Relaxed surfaces of Tc2Ti15Pb2Ca13O48 (P1)

Miller indices refer to the conventional cell with roughly a = 10.8 Å, b = 11.0 Å, c = 9.4 Å, alpha = 90.0°, beta = 125.2°, gamma = 89.9°. A slab's termination, or an adsorbate's site, needn't be the most stable one. Unless it was free, the lattice is the bulk crystal's, which may come from another functional.

A (001) slab (26 Ca, 96 O, 4 Pb, 4 Tc and 30 Ti atoms, net moment 3.9 μB), relaxed in r2SCAN with the first 64 atoms held:
160
Lattice="10.813 0 0 0.0029 10.9532 0 0 0 30.3824" pbc="T T F"
O 1.554 1.189 12.913
O 1.149 3.922 12.882
O 6.57 3.929 12.936
O 6.965 6.655 12.926
O 6.54 9.338 12.933
O 1.156 9.414 12.928
O 7.005 1.179 12.96
O 1.556 6.66 12.98
Ti 2.657 2.692 13.235
Ti 5.388 5.423 13.244
Ti 10.806 5.399 13.243
Ti 2.754 8.171 13.235
Ti 8.078 8.158 13.235
Ti 10.803 10.889 13.248
Ti 8.159 2.721 13.254
Tc 5.405 10.928 13.253
O 4.184 1.551 13.514
O 9.719 1.637 13.545
O 3.822 4.36 13.523
O 9.231 4.358 13.518
O 9.617 7.017 13.482
O 4.283 7.073 13.502
O 9.224 9.858 13.51
O 3.82 9.794 13.578
Ca 2.724 0.181 15.193
Ca 8.165 0.203 15.178
O 2.248 2.673 15.175
O 7.821 2.656 15.173
Tc 10.79 2.824 15.18
Pb 5.396 2.873 15.198
O 0.391 5.368 15.176
O 5.804 5.499 15.176
Ca 2.734 5.656 15.172
Ca 8.142 5.658 15.174
O 2.446 8.108 15.183
O 7.718 8.114 15.182
Pb 0.002 8.289 15.17
Ca 5.357 8.362 15.166
O 5.832 10.834 15.207
O 0.402 10.932 15.177
O 9.71 1.633 16.799
O 3.826 4.365 16.826
O 9.235 4.36 16.833
O 4.289 7.083 16.847
O 3.85 9.813 16.809
O 9.22 9.852 16.834
O 4.191 1.542 16.855
O 9.615 7.024 16.882
Ti 2.687 2.674 17.136
Ti 8.14 2.695 17.12
Ti 5.389 5.435 17.108
Ti 10.8 5.371 17.107
Ti 2.741 8.153 17.118
Ti 8.097 8.153 17.106
Ti 5.398 10.861 17.115
Ti 10.8 10.888 17.103
O 1.554 1.191 17.436
O 6.978 1.188 17.38
O 6.572 3.936 17.412
O 1.562 6.667 17.379
O 6.96 6.668 17.431
O 1.167 9.421 17.428
O 6.531 9.376 17.434
O 1.149 3.927 17.469
O 7.711 2.484 7.528
O 5.763 0.45 7.561
Ca 7.995 0.19 7.855
Tc 5.836 2.369 8.098
O 9.732 1.5 9.049
O 9.378 9.786 8.977
O 3.771 4.377 9.117
O 4.266 7.078 9.127
O 3.798 9.752 9.122
O 4.256 1.727 9.196
O 9.332 4.359 9.192
O 9.696 7.049 9.158
Ti 8.405 2.739 9.272
Ti 5.287 10.739 9.285
O 6.418 3.923 9.423
Ti 5.185 5.421 9.481
Ti 2.807 8.116 9.545
Ti 8.221 8.056 9.528
O 6.708 9.476 9.457
Ti 2.689 2.733 9.61
Ti 10.766 5.465 9.561
Ti 10.807 10.832 9.582
O 1.519 6.747 9.729
O 6.961 6.725 9.731
O 1.527 1.27 9.769
O 7.03 1.259 9.771
O 1.206 4.012 9.762
O 1.231 9.477 9.791
O 5.042 0.016 11.244
Ca 5.532 8.001 11.232
O 10.323 0.083 11.317
Ca 5.583 2.419 11.295
Ca 0.023 2.515 11.311
O 3.165 2.886 11.343
O 8.522 2.884 11.305
Ca 8.021 5.204 11.276
Ca 2.617 5.283 11.343
O 4.985 5.557 11.29
O 10.394 5.601 11.328
Ca 0.09 8 11.319
O 3.184 8.279 11.32
O 8.551 8.363 11.291
Ca 2.709 10.741 11.299
Ca 7.956 10.75 11.323
O 4.942 0.141 19.021
O 10.391 0.154 18.974
Ca 5.407 2.632 19.029
O 3.094 2.844 19.022
O 8.614 2.858 19.01
Ca 2.687 5.245 18.993
Ca 8.099 5.351 18.979
O 5.032 5.516 19.002
O 10.425 5.524 19.018
Ca 0.034 7.929 18.998
O 3.142 8.343 18.996
O 8.483 8.332 18.998
Ca 2.579 10.683 18.981
Ca 8.117 10.679 18.989
Ca 0.183 2.482 19.061
Ca 5.469 7.889 19.062
O 1.635 1.128 20.642
O 6.945 1.213 20.571
O 1.597 6.579 20.618
O 6.982 6.63 20.584
O 1.146 9.322 20.598
Ti 8.178 2.666 20.738
O 1.121 3.851 20.732
O 6.647 3.926 20.691
O 6.497 9.416 20.747
Ti 5.354 0.04 20.753
Tc 10.799 0.003 20.993
Ti 2.805 2.757 21.046
Ti 5.461 5.377 20.996
Ti 0.034 5.477 20.975
Ti 2.75 8.253 21.004
Ti 8.119 8.304 20.989
O 3.805 4.39 21.14
O 9.687 7.024 21.16
O 4.323 7.119 21.151
O 9.266 9.737 21.174
O 4.299 1.534 21.302
O 9.702 1.666 21.256
O 9.204 4.237 21.348
O 3.861 9.876 21.295
Ca 8.057 5.744 22.522
Ca 2.593 0.286 22.624
Ca 2.645 5.712 22.597
Ca 0.061 8.441 22.606
O 2.3 2.627 22.838
O 0.395 5.434 22.838
O 5.766 5.698 22.826
O 7.816 7.948 22.818
O 2.31 8.019 22.775
Pb 0.072 3.033 22.948
Pb 5.543 7.999 22.943
O 0.464 10.709 22.851

A (001) slab (26 Ca, 96 O, 4 Pb, 4 Tc and 30 Ti atoms, net moment 4 μB), relaxed in r2SCAN with the first 64 atoms held:
160
Lattice="10.813 0 0 0.0029 10.9532 0 0 0 30.3827" pbc="T T F"
O 1.554 1.189 12.922
O 1.149 3.922 12.891
O 6.57 3.929 12.945
O 6.965 6.655 12.935
O 6.54 9.338 12.942
O 1.156 9.414 12.938
O 7.005 1.179 12.969
O 1.556 6.66 12.989
Ti 2.657 2.692 13.244
Ti 2.754 8.171 13.244
Ti 8.078 8.158 13.244
Ti 8.159 2.721 13.263
Ti 5.388 5.423 13.253
Ti 10.806 5.399 13.252
Tc 5.405 10.928 13.262
Ti 10.803 10.889 13.257
O 4.184 1.551 13.523
O 3.822 4.36 13.532
O 9.231 4.358 13.527
O 9.617 7.017 13.491
O 4.283 7.073 13.511
O 9.224 9.858 13.519
O 9.719 1.637 13.554
O 3.82 9.794 13.587
Ca 2.724 0.181 15.202
Ca 8.165 0.203 15.187
O 2.248 2.673 15.184
O 7.821 2.656 15.182
Tc 10.79 2.824 15.189
Pb 5.396 2.873 15.207
O 0.391 5.368 15.185
O 5.804 5.499 15.185
Ca 2.734 5.656 15.181
Ca 8.142 5.658 15.183
O 2.446 8.108 15.192
O 7.718 8.114 15.191
Pb 0.002 8.289 15.179
Ca 5.357 8.362 15.175
O 5.832 10.834 15.216
O 0.402 10.932 15.186
O 9.71 1.633 16.808
O 3.826 4.365 16.835
O 9.235 4.36 16.842
O 3.85 9.813 16.818
O 9.22 9.852 16.843
O 4.191 1.542 16.864
O 9.615 7.024 16.891
O 4.289 7.083 16.856
Ti 2.687 2.674 17.145
Ti 8.14 2.695 17.129
Ti 5.389 5.435 17.117
Ti 10.8 5.371 17.116
Ti 2.741 8.153 17.127
Ti 8.097 8.153 17.115
Ti 5.398 10.861 17.124
Ti 10.8 10.888 17.112
O 1.554 1.191 17.445
O 6.978 1.188 17.389
O 6.572 3.936 17.421
O 1.562 6.667 17.388
O 6.96 6.668 17.44
O 1.167 9.421 17.437
O 6.531 9.376 17.443
O 1.149 3.927 17.478
Ca 2.828 10.749 7.544
O 7.504 2.485 7.558
O 2.359 8.456 7.559
O 0.448 10.789 7.561
O 5.559 0.058 7.661
Ca 7.917 0.194 7.675
Tc 5.483 2.311 7.686
Ca 0.108 8.467 7.816
O 3.514 1.956 8.098
O 8.785 9.203 8.247
O 9.69 6.901 9.035
O 9.31 1.194 9.239
O 9.371 4.15 9.226
O 3.9 4.345 9.212
O 4.338 7.029 9.198
Ti 2.823 8.063 9.229
Ti 0.15 0.15 9.297
Ti 8.128 2.766 9.284
O 3.717 9.863 9.383
Ti 2.682 2.886 9.496
Ti 8.166 8.017 9.506
Ti 5.456 10.656 9.487
Ti 5.341 5.424 9.563
Ti 10.73 5.426 9.578
O 1.451 6.687 9.639
O 1.219 3.991 9.7
O 6.938 6.643 9.699
O 6.665 1.22 9.761
O 1.517 1.271 9.766
O 6.591 3.97 9.768
O 0.911 9.428 9.768
O 6.644 9.373 9.86
O 3.208 2.819 11.274
Ca 8.012 5.167 11.324
Ca 2.652 5.388 11.303
O 10.372 5.576 11.338
Ca 5.381 7.979 11.331
O 8.662 8.367 11.256
Ca 2.585 10.633 11.331
Ca 8.139 10.879 11.324
O 4.895 0.137 11.354
O 10.41 0.141 11.408
Ca 5.567 2.474 11.396
Ca 10.791 2.47 11.353
O 8.465 2.784 11.37
O 4.997 5.582 11.357
Ca 0.17 8.016 11.381
O 3.04 8.211 11.374
O 4.971 0.097 19.029
O 10.348 0.173 19.035
O 3.062 2.768 19.004
O 8.647 2.85 19.027
Ca 2.659 5.162 19.044
Ca 8.113 5.389 19.036
O 10.44 5.533 19.016
O 5.002 5.6 19.012
O 3.241 8.313 19.039
O 8.452 8.33 18.997
Ca 8.012 10.659 19.04
Ca 2.639 10.829 19.018
Ca 0.203 2.575 19.1
Ca 5.385 2.596 19.115
Ca 5.607 7.904 19.056
Ca 10.758 7.911 19.08
O 6.966 1.236 20.598
O 6.7 3.952 20.646
O 6.862 6.671 20.599
O 1.23 9.412 20.559
O 1.544 1.204 20.667
O 1.159 3.982 20.665
O 1.55 6.705 20.716
O 6.567 9.473 20.678
Ti 8.195 2.61 20.752
Ti 2.751 8.263 20.762
Ti 5.299 10.892 20.807
Tc 10.793 10.917 20.854
O 3.892 4.298 21.003
Ti 5.499 5.316 20.99
Ti 0.008 5.487 21.038
Ti 2.828 2.591 21.117
O 9.507 6.903 21.095
Ti 8.138 8.299 21.084
O 4.346 1.543 21.201
O 9.315 9.731 21.168
O 9.713 1.584 21.294
O 3.887 9.777 21.254
O 9.23 4.161 21.457
O 4.035 7.087 21.541
Ca 2.653 5.34 22.505
Ca 8.099 5.749 22.582
O 2.351 3.018 22.821
O 5.802 5.591 22.843
O 7.643 7.956 22.827
O 0.379 5.347 22.868
Pb 0.101 3.077 23.001
Pb 5.459 7.804 23.188

A (010) slab (13 Ca, 48 O, 2 Pb, 2 Tc and 15 Ti atoms, net moment 2 μB), relaxed in r2SCAN with the first 32 atoms held:
80
Lattice="9.3806 0 0 -3.1476 8.8358 0 0 0 25.5517" pbc="T T F"
Ca 7.818 1.157 11.092
Ca 1.597 5.55 11.1
O 2.902 0.78 11.266
Ti 1.519 2.197 11.31
Ti -1.532 4.433 11.305
O 6.097 5.307 11.26
Ti 4.682 6.682 11.324
Ti 1.545 8.817 11.305
Pb 4.678 3.318 11.442
O 0.236 3.661 11.482
Ca -1.619 7.696 11.514
O 3.354 8.072 11.49
O 0.385 1.115 12.491
O 0.91 7.348 12.528
O 7.194 2.969 12.573
O 3.511 5.553 12.566
O 5.578 7.355 12.946
O 5.117 1.055 13.005
O 2.404 2.975 13.01
O -1.146 5.518 12.965
Ca -0.031 3.298 13.858
Ca 3.069 7.686 13.862
Ti 6.249 2.192 14.04
Ti 3.101 4.416 14.042
Ti -0.003 6.607 14.013
O -1.312 8.06 13.986
Tc 9.374 0.003 14.08
O 4.913 3.641 14.084
O 7.546 0.766 14.225
O 1.319 5.196 14.223
Ca 3.158 1.15 14.309
Ca 6.267 5.531 14.286
O 2.181 2.964 7.649
O 5.184 0.828 7.653
O -1.085 5.266 7.719
O 5.308 7.377 7.709
O 7.859 1.163 8.413
O 4.871 3.573 8.392
O 1.583 5.584 8.426
O -1.37 8.03 8.373
Ti 6.085 2.02 8.548
Ca -0.057 3.245 8.453
Ca 3.062 7.651 8.465
Ti 2.999 4.206 8.56
Ti -0.19 6.481 8.601
Ti 6.153 8.627 8.593
Ca 3.062 1.029 8.778
Ca 6.163 5.426 8.796
O 0.783 1.489 9.722
O 1.125 7.862 9.739
O 7.388 3.451 9.762
O 3.912 5.9 9.76
O 5.563 1.381 10.186
O 2.573 3.487 10.187
O 5.801 7.922 10.248
O -0.739 5.92 10.26
O 0.724 1.567 15.161
O 7.47 3.385 15.151
O 3.816 5.962 15.154
O 1.21 7.827 15.166
O -0.764 5.923 15.767
O 5.834 7.874 15.796
O 5.351 1.636 15.871
O 2.878 3.387 15.864
O 6.199 5.461 16.607
Ca 7.71 1.097 16.684
Ti 7.758 4.278 16.689
Ca 1.553 5.438 16.651
Ti 4.554 6.519 16.7
O 2.882 0.764 16.761
Ti 1.357 2.062 16.794
Tc 4.734 3.383 16.84
Ti 1.479 8.597 16.773
O 0.184 3.653 17.023
O 3.368 8.025 17.027
Pb -1.576 7.67 17.376
O 6.646 3.164 17.656
O 3.883 5.106 17.662
O 0.376 1.06 17.815
O 0.856 7.34 17.813

A (20-1) slab (26 Ca, 96 O, 4 Pb, 4 Tc and 30 Ti atoms, net moment 2 μB), relaxed in r2SCAN with the first 64 atoms held:
160
Lattice="10.9532 0 0 -0.0002 15.3306 0 0 0 25.4461" pbc="T T F"
O 2.855 9.582 10.949
O 2.853 1.922 10.951
O 8.337 1.913 10.959
O 8.328 9.583 10.955
Ti 8.171 0.026 11.329
Ti 2.694 3.806 11.349
Ca 0.202 5.748 11.323
Ca 5.657 5.752 11.347
Ti 2.72 7.672 11.329
Ti 8.152 11.473 11.343
Ca 5.655 13.419 11.348
Ti 2.691 0.026 11.424
Ca 5.251 1.92 11.416
Ca 10.709 1.923 11.439
Ti 8.152 3.82 11.393
Ti 8.157 7.691 11.411
Ca 5.249 9.582 11.417
Ca 10.705 9.592 11.406
Ti 2.673 11.455 11.395
Ca 0.18 13.398 11.357
O 8.106 13.408 11.637
O 2.655 5.753 11.667
O 8.113 5.744 11.772
O 2.672 13.416 11.834
O 1.188 0.348 12.527
O 6.659 0.281 12.527
O 1.187 3.546 12.51
O 6.667 3.495 12.53
O 1.178 7.966 12.482
O 6.654 8 12.524
O 1.189 11.155 12.528
O 6.665 11.212 12.521
O 9.412 0.332 12.927
O 3.921 0.379 12.933
O 3.935 3.514 12.917
O 3.928 7.99 12.918
O 9.337 7.994 12.949
O 3.926 11.122 12.933
O 9.419 11.164 12.917
O 9.374 3.493 12.959
O 10.832 5.719 13.659
O 5.497 5.75 13.685
O 5.366 13.416 13.692
O 10.93 13.415 13.682
Ca 2.48 1.937 14.031
Ca 7.947 1.894 14.033
Ca 2.497 9.576 14.032
Ca 7.938 9.61 14.037
Ti 5.397 0.018 14.089
Ti 10.888 0.013 14.094
Ti 5.433 3.818 14.1
Ti 10.859 3.812 14.092
Pb 2.871 5.728 14.092
Ca 8.36 5.76 14.133
Ti 5.421 7.682 14.1
Tc 10.926 7.673 14.085
Ti 5.369 11.485 14.096
Ti 10.886 11.489 14.097
Tc 2.822 13.412 14.105
Pb 8.288 13.422 14.081
O 0.116 1.918 14.483
O 5.574 1.92 14.478
O 0.118 9.607 14.515
O 5.569 9.579 14.476
O 9.212 0.168 7.735
O 3.778 0.182 7.772
O 9.298 3.543 7.765
O 3.641 7.438 7.845
O 9.305 7.987 7.764
O 3.785 11.34 7.763
O 9.16 11.289 7.822
O 3.643 4.046 7.861
Pb 8.148 5.768 8.112
Pb 2.42 13.406 8.133
O 5.72 5.741 8.325
O 5.66 13.424 8.344
O 10.806 13.345 8.38
O 10.758 5.768 8.51
Ca 8.182 13.409 8.504
Tc 2.692 5.746 8.586
Ca 2.645 9.52 8.645
Tc 10.769 0.01 8.71
Ca 7.972 1.933 8.696
Ca 2.621 1.994 8.655
O 5.596 1.997 8.712
O 5.554 9.487 8.718
Ca 7.912 9.539 8.711
Ti 10.634 11.456 8.741
Ti 5.22 15.293 8.744
Ti 5.21 3.946 8.78
Ti 10.687 3.873 8.775
Ti 5.197 7.535 8.775
Ti 10.702 7.665 8.766
O 0.339 9.606 8.818
Ti 5.225 11.556 8.754
O 0.303 1.963 8.871
O 1.75 4.204 9.696
O 1.761 7.309 9.679
O 7.172 15.171 9.743
O 7.177 4.062 9.78
O 7.175 7.422 9.776
O 7.13 11.652 9.752
O 1.707 11.82 9.81
O 1.688 15.016 9.815
O 4.516 3.969 10.441
O 9.952 3.969 10.43
O 4.511 7.527 10.447
O 9.97 7.559 10.418
O 4.46 11.697 10.373
O 9.915 11.665 10.39
O 4.468 15.147 10.374
O 9.98 15.138 10.416
O 7.186 4.019 15.13
O 7.173 7.48 15.132
O 1.727 11.737 15.113
O 1.727 15.093 15.107
O 1.649 3.934 15.191
O 1.663 7.558 15.194
O 7.115 11.598 15.194
O 7.123 15.244 15.195
O 4.428 4.014 15.675
O 9.887 4.043 15.679
O 9.848 7.437 15.724
O 4.422 7.491 15.68
O 4.417 11.682 15.695
O 9.901 11.68 15.681
O 4.426 15.145 15.69
O 9.909 15.165 15.678
O 2.931 1.903 16.808
Ca 5.28 1.906 16.753
O 8.426 1.925 16.843
Ca 10.774 1.925 16.757
Ti 2.458 3.845 16.808
Ti 7.938 3.871 16.779
Ti 7.949 7.624 16.767
Ti 2.465 7.652 16.826
O 2.938 9.598 16.826
Ca 5.294 9.588 16.76
O 8.41 9.583 16.83
Ca 10.759 9.581 16.782
Ti 7.93 11.516 16.81
Ti 2.485 11.562 16.771
Ti 2.489 15.267 16.761
Ti 7.933 15.324 16.819
Ca 10.778 5.741 17.019
Ca 5.309 5.753 16.973
Ca 5.32 13.417 16.997
Ca 10.77 13.419 16.958
O 8.394 5.735 17.193
O 2.922 5.752 17.176
O 2.97 13.414 17.247
O 8.393 13.424 17.167
O 0.989 0.044 17.657
O 6.456 0.065 17.744
O 0.983 3.773 17.743
O 6.44 3.77 17.68
O 0.984 7.727 17.745
O 6.455 7.72 17.684
O 6.457 11.446 17.745
O 0.981 11.457 17.662
